Relaxed point defects in GeGa2Te2 (P3m1)

Each is one defect in a periodic cell, named by the atoms that it adds and removes. Nearby atoms may have rearranged, and its site needn't be the most stable one. Unless it was free, the lattice is the bulk crystal's, which may come from another functional.

One interstitial Ge atom (Ga64Ge33Te64, charge +2), relaxed in r2SCAN+rVV10:
161
Lattice="16.2375 0 0 8.1187 14.0621 0 0 0 20.1637" pbc="T T T"
Ge 8.12 2.347 0.426
Ge 12.168 2.349 0.429
Ge 6.093 5.866 0.428
Ge 10.147 5.86 0.421
Ge 14.197 5.865 0.429
Ge 18.265 5.87 0.424
Ge 8.118 9.372 0.427
Ge 12.176 9.372 0.428
Ge 16.235 9.376 0.43
Ge 20.295 9.378 0.429
Ge 14.213 12.888 0.424
Ge 18.265 12.89 0.43
Ge 22.32 12.893 0.422
Ge 4.08 2.363 0.475
Ge 16.211 2.366 0.475
Ge 10.149 12.863 0.477
Ga 10.144 5.855 2.848
Ga 8.111 2.341 2.855
Ga 12.173 2.34 2.857
Ga 4.076 2.352 2.898
Ga 16.209 2.353 2.897
Ga 6.085 5.853 2.856
Ga 14.201 5.853 2.856
Ga 18.263 5.855 2.854
Ga 8.116 9.37 2.855
Ga 12.17 9.371 2.856
Ga 16.237 9.372 2.854
Ga 20.287 9.374 2.853
Ga 10.143 12.859 2.899
Ga 14.203 12.887 2.854
Ga 18.261 12.879 2.854
Ga 22.321 12.887 2.852
Te 6.104 3.524 4.138
Te 10.142 3.513 4.106
Te 14.181 3.524 4.138
Te 18.262 3.517 4.12
Te 8.115 7.026 4.106
Te 12.173 7.028 4.107
Te 16.232 7.028 4.105
Te 20.293 7.03 4.105
Te 10.143 10.519 4.14
Te 14.203 10.542 4.105
Te 18.262 10.542 4.118
Te 22.322 10.543 4.103
Te 12.177 14.056 4.121
Te 16.234 14.059 4.105
Te 20.29 14.057 4.105
Te 24.347 14.057 4.12
Te 4.064 2.349 7.567
Te 8.12 2.342 7.597
Te 12.177 2.346 7.596
Te 16.235 2.352 7.567
Te 6.092 5.863 7.596
Te 10.149 5.861 7.591
Te 14.205 5.861 7.594
Te 18.266 5.881 7.567
Te 8.118 9.376 7.596
Te 12.18 9.376 7.595
Te 16.242 9.378 7.589
Te 20.296 9.377 7.588
Te 10.149 12.886 7.571
Te 14.222 12.883 7.568
Te 18.268 12.889 7.588
Te 22.315 12.884 7.568
Ga 16.227 -0.001 8.803
Ga 6.085 3.515 8.837
Ga 14.214 3.515 8.836
Ga 18.27 3.535 8.804
Ga 10.149 10.554 8.837
Ga 12.192 14.059 8.805
Ga 20.297 14.059 8.85
Ga 10.148 3.521 8.855
Ga 8.124 7.033 8.856
Ga 12.175 7.033 8.856
Ga 16.239 7.037 8.85
Ga 20.295 7.038 8.851
Ga 18.27 10.55 8.855
Ga 14.214 10.55 8.852
Ga 22.322 10.551 8.852
Ga 16.24 14.057 8.852
Ga 18.272 3.577 11.223
Ga 12.234 14.036 11.223
Ga 24.303 14.035 11.221
Ga 10.149 3.529 11.28
Ga 6.187 3.573 11.265
Ga 14.111 3.574 11.265
Ga 8.129 7.025 11.282
Ga 12.168 7.028 11.282
Ga 16.241 7.039 11.276
Ga 20.298 7.042 11.276
Ga 10.15 10.43 11.265
Ga 14.215 10.547 11.278
Ga 18.268 10.547 11.28
Ga 22.323 10.549 11.277
Ga 16.244 14.058 11.277
Ga 20.294 14.059 11.275
Te 4.064 2.347 12.468
Te 16.234 2.348 12.463
Te 10.147 12.887 12.457
Te 8.132 2.339 12.561
Te 12.165 2.339 12.56
Te 6.089 5.875 12.562
Te 10.149 5.861 12.567
Te 14.209 5.877 12.562
Te 18.27 5.869 12.561
Te 8.107 9.367 12.562
Te 12.193 9.369 12.567
Te 16.236 9.376 12.553
Te 20.3 9.378 12.552
Te 14.215 12.889 12.563
Te 18.269 12.892 12.55
Te 22.32 12.89 12.564
Ge 2.02 1.164 14.337
Te 12.181 0 16.103
Te 6.113 3.53 16.068
Te 10.15 3.518 16.096
Te 14.19 3.533 16.066
Te 8.12 7.033 16.095
Te 12.181 7.035 16.094
Te 16.245 7.037 16.098
Te 20.295 7.037 16.101
Te 10.152 10.522 16.072
Te 14.214 10.55 16.1
Te 18.27 10.551 16.094
Te 22.327 10.551 16.102
Te 16.24 14.06 16.101
Te 0.034 0.021 16.207
Te 4.028 0.022 16.208
Te 2.032 3.482 16.208
Ga 6.16 1.236 17.378
Ga 10.151 1.183 17.366
Ga 14.142 1.242 17.378
Ga 4.15 4.72 17.378
Ga 8.139 4.702 17.363
Ga 12.163 4.703 17.36
Ga 16.156 4.722 17.377
Ga 6.098 8.203 17.365
Ga 10.151 8.181 17.364
Ga 14.206 8.203 17.365
Ga 18.271 8.215 17.371
Ga 8.143 11.631 17.379
Ga 12.164 11.635 17.378
Ga 16.246 11.719 17.371
Ga 20.295 11.72 17.371
Ga 2.032 1.178 17.583
Ge 6.085 1.175 19.809
Ge 10.147 1.17 19.794
Ge 14.209 1.18 19.809
Ge 4.06 4.695 19.808
Ge 8.118 4.69 19.79
Ge 12.179 4.689 19.787
Ge 16.236 4.697 19.808
Ge 6.087 8.21 19.793
Ge 10.149 8.207 19.791
Ge 14.21 8.208 19.793
Ge 18.268 8.213 19.796
Ge 8.12 11.726 19.808
Ge 12.181 11.724 19.808
Ge 16.243 11.717 19.795
Ge 20.295 11.721 19.795
Ge 2.028 1.176 19.971

One interstitial Ga atom (Ga65Ge32Te64, charge +1), relaxed in r2SCAN+rVV10:
161
Lattice="16.2375 0 0 8.1187 14.0621 0 0 0 20.1637" pbc="T T T"
Ge 4.062 2.34 0.365
Ge 8.118 2.341 0.387
Ge 12.172 2.342 0.386
Ge 16.228 2.34 0.363
Ge 6.088 5.855 0.386
Ge 10.146 5.853 0.387
Ge 14.204 5.857 0.386
Ge 18.265 5.86 0.363
Ge 8.116 9.364 0.386
Ge 12.177 9.365 0.386
Ge 16.236 9.369 0.383
Ge 20.296 9.369 0.382
Ge 10.145 12.877 0.362
Ge 14.213 12.877 0.36
Ge 18.266 12.888 0.382
Ge 22.319 12.88 0.363
Ga 8.116 2.332 2.813
Ga 12.166 2.335 2.812
Ga 4.083 2.35 2.785
Ga 16.2 2.351 2.782
Ga 6.086 5.848 2.813
Ga 10.143 5.845 2.814
Ga 14.198 5.851 2.813
Ga 18.261 5.939 2.785
Ga 8.113 9.356 2.812
Ga 12.173 9.357 2.813
Ga 16.233 9.365 2.81
Ga 20.289 9.367 2.809
Ga 10.142 12.842 2.781
Ga 14.281 12.834 2.783
Ga 22.245 12.834 2.786
Ga 18.261 12.873 2.809
Te 18.262 3.539 4.009
Te 12.2 14.036 4.008
Te 24.33 14.04 4.014
Te 6.087 3.506 4.084
Te 10.142 3.504 4.08
Te 14.198 3.507 4.08
Te 4.058 7.029 4.079
Te 8.114 7.018 4.078
Te 12.172 7.02 4.08
Te 16.227 7.027 4.083
Te 6.082 10.529 4.081
Te 10.143 10.533 4.08
Te 14.204 10.53 4.083
Te 18.262 10.536 4.076
Te 16.241 14.05 4.08
Te 20.284 14.053 4.078
Ga 2.03 1.17 5.864
Te 8.127 2.341 7.621
Te 12.172 2.341 7.62
Te 6.09 5.868 7.617
Te 10.149 5.861 7.625
Te 14.21 5.869 7.616
Te 18.27 5.862 7.616
Te 8.113 9.371 7.62
Te 12.186 9.373 7.62
Te 16.235 9.373 7.625
Te 20.302 9.375 7.626
Te 14.212 12.89 7.615
Te 18.269 12.894 7.626
Te 22.325 12.89 7.615
Te 4.087 2.357 7.699
Te 16.209 2.361 7.704
Te 10.15 12.855 7.705
Ga 8.122 -0.001 8.898
Ga 12.179 0 8.898
Ga 10.15 3.521 8.894
Ga 6.173 3.566 8.924
Ga 14.124 3.566 8.925
Ga 18.27 3.559 8.929
Ga 4.061 7.036 8.898
Ga 8.12 7.031 8.894
Ga 12.179 7.031 8.894
Ga 16.241 7.033 8.898
Ga 10.148 10.452 8.928
Ga 14.212 10.55 8.898
Ga 18.268 10.548 8.892
Ga 22.326 10.55 8.898
Ga 12.216 14.042 8.93
Ga 24.323 14.044 8.927
Ga 8.125 0.004 11.323
Ga 12.179 0.005 11.323
Ga 6.107 3.529 11.347
Ga 10.151 3.517 11.32
Ga 14.195 3.529 11.348
Ga 18.271 3.538 11.347
Ga 4.064 7.035 11.323
Ga 8.121 7.034 11.321
Ga 12.182 7.034 11.321
Ga 16.237 7.034 11.323
Ga 6.092 10.547 11.323
Ga 14.209 10.547 11.323
Ga 18.271 10.55 11.315
Ga 12.197 14.056 11.349
Ga 24.343 14.058 11.346
Ga 10.151 10.533 11.351
Te 4.067 2.349 12.585
Te 8.131 2.342 12.598
Te 12.17 2.344 12.599
Te 16.235 2.352 12.585
Te 6.094 5.873 12.599
Te 10.151 5.861 12.582
Te 14.206 5.871 12.6
Te 18.269 5.879 12.602
Te 8.113 9.369 12.599
Te 12.187 9.37 12.599
Te 16.242 9.379 12.581
Te 20.296 9.378 12.583
Te 10.149 12.888 12.586
Te 14.226 12.884 12.601
Te 18.27 12.889 12.584
Te 22.315 12.884 12.6
Te 18.271 10.55 16.04
Te 4.067 0.005 16.07
Te 8.128 0.004 16.061
Te 12.177 0.003 16.06
Te 16.239 0.006 16.069
Te 2.034 3.523 16.069
Te 6.096 3.521 16.068
Te 10.154 3.522 16.069
Te 14.212 3.521 16.068
Te 8.124 7.037 16.069
Te 12.183 7.037 16.068
Te 16.242 7.041 16.062
Te 20.3 7.04 16.061
Te 10.153 10.549 16.067
Te 14.217 10.55 16.063
Te 22.325 10.55 16.061
Ga 2.035 1.179 17.321
Ga 6.102 1.177 17.319
Ga 10.153 1.178 17.322
Ga 14.204 1.176 17.318
Ga 4.067 4.7 17.317
Ga 8.126 4.694 17.324
Ga 12.183 4.695 17.324
Ga 16.241 4.701 17.318
Ga 6.093 8.21 17.321
Ga 10.154 8.208 17.325
Ga 14.214 8.21 17.322
Ga 18.273 8.218 17.312
Ga 8.118 11.72 17.316
Ga 12.188 11.719 17.317
Ga 16.253 11.721 17.31
Ga 20.293 11.72 17.311
Ge 2.029 1.167 19.749
Ge 6.096 1.167 19.745
Ge 10.148 1.17 19.749
Ge 14.198 1.168 19.744
Ge 4.064 4.688 19.744
Ge 16.233 4.689 19.744
Ge 6.089 8.198 19.748
Ge 14.209 8.2 19.749
Ge 18.268 8.208 19.738
Ge 8.116 11.705 19.742
Ge 12.181 11.705 19.743
Ge 16.249 11.709 19.736
Ge 20.288 11.71 19.738
Ge 8.12 4.685 19.751
Ge 12.178 4.686 19.751
Ge 10.149 8.197 19.752

Ga in place of one Ge atom (Ga65Ge31Te64, charge +1), relaxed in r2SCAN+rVV10:
160
Lattice="16.2375 0 0 8.1187 14.0621 0 0 0 20.1637" pbc="T T T"
Ge 4.074 2.327 0.372
Ge 8.127 2.339 0.375
Ge 12.18 2.325 0.373
Ga 16.246 2.337 0.356
Ge 6.099 5.857 0.389
Ge 10.159 5.857 0.389
Ge 14.228 5.864 0.375
Ge 18.268 5.869 0.375
Ge 8.127 9.375 0.394
Ge 12.186 9.373 0.379
Ge 16.243 9.37 0.375
Ge 20.303 9.371 0.378
Ge 10.172 12.895 0.374
Ge 14.216 12.883 0.378
Ge 18.271 12.882 0.376
Ge 22.317 12.889 0.375
Ga 4.048 2.341 2.81
Ga 8.115 2.333 2.805
Ga 12.178 2.341 2.811
Ga 16.227 2.336 2.79
Ga 6.091 5.849 2.821
Ga 10.142 5.849 2.82
Ga 14.2 5.843 2.812
Ga 18.267 5.846 2.812
Ga 8.116 9.362 2.824
Ga 12.172 9.364 2.808
Ga 16.233 9.364 2.805
Ga 20.295 9.364 2.808
Ga 10.136 12.885 2.811
Ga 14.2 12.882 2.808
Ga 18.267 12.881 2.807
Ga 22.331 12.882 2.813
Te 2.029 3.51 4.073
Te 6.089 3.501 4.065
Te 10.142 3.501 4.065
Te 14.196 3.51 4.081
Te 4.058 7.026 4.067
Te 8.118 7.022 4.082
Te 12.176 7.027 4.066
Te 16.235 7.026 4.061
Te 10.152 10.541 4.068
Te 14.206 10.54 4.062
Te 18.263 10.538 4.062
Te 22.319 10.538 4.068
Te 8.116 14.047 4.081
Te 12.174 14.055 4.063
Te 16.237 14.051 4.06
Te 20.296 14.054 4.062
Te 4.056 2.342 7.601
Te 8.119 2.341 7.608
Te 12.181 2.341 7.602
Te 16.237 2.342 7.602
Te 6.087 5.857 7.604
Te 10.15 5.858 7.604
Te 14.21 5.858 7.604
Te 18.264 5.858 7.604
Te 8.119 9.378 7.602
Te 12.178 9.375 7.603
Te 16.238 9.373 7.605
Te 20.295 9.375 7.605
Te 10.147 12.892 7.6
Te 14.208 12.889 7.61
Te 18.268 12.888 7.608
Te 22.327 12.892 7.601
Ga 0.001 -0.001 8.869
Ga 4.057 0 8.869
Ga 12.181 0 8.87
Ga 2.029 3.514 8.868
Ga 6.086 3.513 8.866
Ga 10.153 3.514 8.867
Ga 14.209 3.515 8.869
Ga 8.119 7.032 8.863
Ga 12.181 7.031 8.868
Ga 16.238 7.03 8.873
Ga 20.295 7.03 8.868
Ga 6.089 10.548 8.867
Ga 10.149 10.549 8.867
Ga 14.209 10.543 8.871
Ga 18.266 10.544 8.873
Ga 16.239 14.06 8.872
Ga 4.057 0.004 11.299
Ga 8.12 0.001 11.3
Ga 12.181 0.003 11.301
Ga 16.238 0.004 11.3
Ga 6.086 3.518 11.296
Ga 10.151 3.519 11.296
Ga 14.209 3.519 11.301
Ga 18.266 3.518 11.3
Ga 8.119 7.035 11.291
Ga 12.179 7.033 11.297
Ga 16.238 7.031 11.302
Ga 20.295 7.032 11.297
Ga 6.09 10.549 11.296
Ga 10.148 10.55 11.296
Ga 14.208 10.545 11.299
Ga 18.268 10.546 11.301
Te 4.06 2.345 12.564
Te 8.119 2.345 12.558
Te 12.178 2.345 12.565
Te 16.238 2.344 12.566
Te 6.091 5.861 12.558
Te 10.147 5.861 12.558
Te 14.207 5.859 12.567
Te 18.269 5.859 12.567
Te 8.119 9.373 12.562
Te 12.177 9.374 12.564
Te 16.238 9.373 12.566
Te 20.299 9.373 12.563
Te 10.149 12.889 12.564
Te 14.208 12.889 12.561
Te 18.269 12.89 12.564
Te 22.328 12.889 12.564
Te 0.012 0.008 16.117
Te 4.076 0.001 16.066
Te 8.132 0.004 16.071
Te 12.19 0.002 16.073
Te 2.038 3.517 16.112
Te 6.1 3.523 16.083
Te 10.161 3.525 16.081
Te 14.226 3.516 16.117
Te 4.073 7.031 16.084
Te 8.132 7.038 16.076
Te 12.191 7.033 16.086
Te 16.251 7.033 16.072
Te 6.107 10.548 16.085
Te 14.22 10.547 16.069
Te 18.282 10.547 16.068
Te 10.158 10.552 16.084
Ga 6.102 1.174 17.324
Ga 10.165 1.176 17.324
Ga 4.074 4.691 17.346
Ga 8.133 4.697 17.33
Ga 12.191 4.693 17.344
Ga 6.105 8.206 17.334
Ga 10.163 8.21 17.333
Ga 14.228 8.208 17.328
Ga 18.278 8.207 17.324
Ga 8.134 11.722 17.35
Ga 12.197 11.726 17.326
Ga 16.253 11.721 17.318
Ga 20.309 11.724 17.324
Ga 2.065 1.165 17.366
Ga 14.206 1.166 17.372
Ga 16.254 4.705 17.372
Ge 16.245 11.713 19.75
Ge 2.028 1.183 19.8
Ge 6.104 1.168 19.757
Ge 10.151 1.167 19.759
Ge 14.229 1.176 19.807
Ge 4.067 4.685 19.78
Ge 8.13 4.688 19.761
Ge 12.193 4.683 19.778
Ge 16.252 4.67 19.809
Ge 6.102 8.202 19.764
Ge 10.155 8.202 19.763
Ge 14.211 8.202 19.76
Ge 18.28 8.207 19.757
Ge 8.129 11.724 19.783
Ge 12.187 11.711 19.758
Ge 20.303 11.709 19.758

Ga in place of one Ge atom (Ga65Ge31Te64, charge -1), relaxed in r2SCAN+rVV10:
160
Lattice="16.2375 0 0 8.1187 14.0621 0 0 0 20.1637" pbc="T T T"
Ge 4.057 2.32 0.388
Ge 8.122 2.332 0.382
Ge 12.186 2.32 0.386
Ga 16.237 2.334 0.393
Ge 10.159 5.85 0.4
Ge 14.23 5.848 0.388
Ge 6.091 5.851 0.397
Ge 18.257 5.851 0.385
Ge 8.122 9.375 0.4
Ge 12.186 9.368 0.38
Ge 16.241 9.363 0.385
Ge 20.295 9.367 0.384
Ge 10.158 12.899 0.384
Ge 14.209 12.88 0.385
Ge 18.268 12.881 0.386
Ge 22.314 12.897 0.385
Ga 4.037 2.338 2.817
Ga 8.119 2.333 2.81
Ga 12.196 2.341 2.816
Ga 16.234 2.326 2.799
Ga 6.094 5.846 2.824
Ga 10.148 5.846 2.826
Ga 14.211 5.823 2.817
Ga 18.265 5.823 2.814
Ga 8.116 9.359 2.827
Ga 12.173 9.356 2.808
Ga 16.237 9.35 2.812
Ga 20.298 9.357 2.811
Ga 10.128 12.891 2.815
Ga 14.199 12.877 2.812
Ga 18.27 12.878 2.813
Ga 22.337 12.889 2.815
Te 2.039 3.51 4.113
Te 6.091 3.498 4.069
Te 10.146 3.498 4.071
Te 14.194 3.51 4.117
Te 4.058 7.02 4.067
Te 8.12 7.018 4.087
Te 12.183 7.022 4.07
Te 16.239 7.017 4.076
Te 10.153 10.536 4.066
Te 14.207 10.53 4.066
Te 18.266 10.532 4.068
Te 22.319 10.536 4.07
Te 8.114 14.031 4.117
Te 12.178 14.05 4.075
Te 16.235 14.05 4.067
Te 20.291 14.052 4.074
Te 4.058 2.339 7.604
Te 8.118 2.341 7.602
Te 12.178 2.339 7.603
Te 16.236 2.339 7.602
Te 6.088 5.855 7.603
Te 10.149 5.855 7.602
Te 14.208 5.855 7.602
Te 18.265 5.855 7.603
Te 8.118 9.372 7.603
Te 12.177 9.371 7.603
Te 16.237 9.369 7.602
Te 20.296 9.371 7.603
Te 10.148 12.888 7.603
Te 14.206 12.888 7.602
Te 18.268 12.888 7.602
Te 22.325 12.888 7.603
Ga 8.118 -0.001 8.867
Ga 2.029 3.513 8.868
Ga 6.088 3.513 8.869
Ga 10.149 3.513 8.869
Ga 14.208 3.513 8.868
Ga 4.057 7.028 8.869
Ga 8.118 7.029 8.868
Ga 12.179 7.029 8.869
Ga 16.236 7.028 8.87
Ga 6.088 10.547 8.869
Ga 10.148 10.547 8.869
Ga 14.208 10.545 8.867
Ga 18.266 10.545 8.867
Ga 8.118 14.06 8.868
Ga 12.177 14.06 8.871
Ga 20.297 14.061 8.871
Ga 0 -0.001 11.294
Ga 2.029 3.512 11.294
Ga 6.089 3.512 11.294
Ga 10.149 3.513 11.294
Ga 14.209 3.512 11.294
Ga 4.058 7.03 11.294
Ga 8.119 7.03 11.294
Ga 12.18 7.031 11.294
Ga 16.238 7.029 11.295
Ga 6.088 10.546 11.294
Ga 10.15 10.547 11.294
Ga 14.209 10.545 11.292
Ga 18.267 10.545 11.292
Ga 12.179 14.06 11.296
Ga 16.238 14.06 11.292
Ga 20.296 14.06 11.296
Te 4.059 2.341 12.561
Te 8.119 2.34 12.561
Te 12.178 2.341 12.561
Te 16.237 2.341 12.563
Te 6.088 5.856 12.56
Te 10.149 5.857 12.56
Te 14.208 5.855 12.561
Te 18.267 5.855 12.561
Te 8.119 9.374 12.561
Te 12.179 9.373 12.562
Te 16.237 9.373 12.56
Te 20.295 9.373 12.562
Te 10.148 12.889 12.561
Te 14.209 12.887 12.56
Te 18.265 12.887 12.56
Te 22.327 12.888 12.561
Te 16.242 0.012 16.097
Te 2.029 3.507 16.092
Te 6.096 3.518 16.09
Te 10.16 3.518 16.086
Te 14.226 3.509 16.094
Te 4.068 7.023 16.089
Te 8.126 7.03 16.092
Te 12.183 7.024 16.092
Te 16.242 7.038 16.062
Te 6.097 10.546 16.089
Te 10.148 10.549 16.09
Te 14.212 10.543 16.081
Te 18.275 10.538 16.078
Te 12.195 14.055 16.063
Te 16.247 14.061 16.08
Te 20.291 14.055 16.062
Ga 6.094 1.167 17.333
Ga 10.161 1.169 17.335
Ga 4.054 4.677 17.35
Ga 8.13 4.683 17.342
Ga 12.202 4.678 17.35
Ga 6.092 8.206 17.342
Ga 10.16 8.208 17.343
Ga 14.222 8.2 17.337
Ga 18.267 8.196 17.334
Ga 8.122 11.737 17.349
Ga 12.186 11.726 17.336
Ga 16.246 11.715 17.33
Ga 20.298 11.724 17.333
Ga 2.058 1.161 17.366
Ga 14.191 1.161 17.366
Ga 16.247 4.709 17.367
Ge 2.013 1.182 19.784
Ge 6.092 1.166 19.762
Ge 10.153 1.168 19.764
Ge 14.232 1.177 19.783
Ge 4.062 4.674 19.776
Ge 8.127 4.682 19.769
Ge 12.193 4.674 19.776
Ge 16.247 4.652 19.784
Ge 6.096 8.197 19.769
Ge 10.151 8.196 19.77
Ge 14.211 8.187 19.766
Ge 18.276 8.189 19.763
Ge 8.12 11.722 19.775
Ge 12.175 11.71 19.765
Ge 16.241 11.708 19.759
Ge 20.302 11.708 19.763
